Relaxed surfaces of YSnPb2 (Cmcm)

Miller indices refer to the conventional cell with roughly a = 4.6 Å, b = 22.5 Å, c = 4.5 Å. A slab's termination, or an adsorbate's site, needn't be the most stable one. Unless it was free, the lattice is the bulk crystal's, which may come from another functional.

A (010) slab with O added as an adsorbate (1 O, 8 Pb, 4 Sn and 4 Y atoms), relaxed in r2SCAN with the first 8 atoms held:
17
Lattice="4.457 4.579 0 -4.457 4.579 0 0 0 23.6304" pbc="T T F"
Pb -3.343 4.579 6.322
Pb 1.114 4.579 6.322
Pb -1.114 2.29 6.826
Pb -1.114 6.869 6.826
Y -1.114 4.579 9.175
Y 3.343 4.579 9.175
Sn 1.114 2.29 9.361
Sn 1.114 6.869 9.361
Sn -1.114 6.869 11.714
Sn -1.114 2.29 11.918
Y -3.343 4.579 12.033
Y 1.114 4.579 12.006
O -3.343 4.579 14.094
Pb 1.835 2.644 14.567
Pb 0.393 6.514 14.567
Pb -1.274 3.87 14.987
Pb 3.503 5.288 14.987

A (010) slab (8 Pb, 4 Sn and 4 Y atoms), relaxed in r2SCAN with the first 8 atoms held:
16
Lattice="4.457 4.579 0 -4.457 4.579 0 0 0 23.6304" pbc="T T F"
Pb -3.343 4.579 6.322
Pb 1.114 4.579 6.322
Pb -1.114 2.29 6.826
Pb -1.114 6.869 6.826
Y -1.114 4.579 9.175
Y 3.343 4.579 9.175
Sn 1.114 2.29 9.361
Sn 1.114 6.869 9.361
Sn -1.114 6.869 11.658
Sn -1.114 2.29 11.893
Y -3.343 4.579 11.957
Y 1.114 4.579 11.958
Pb 1.418 2.28 14.316
Pb 0.811 6.878 14.316
Pb -1.104 4.287 14.8
Pb 3.333 4.871 14.8
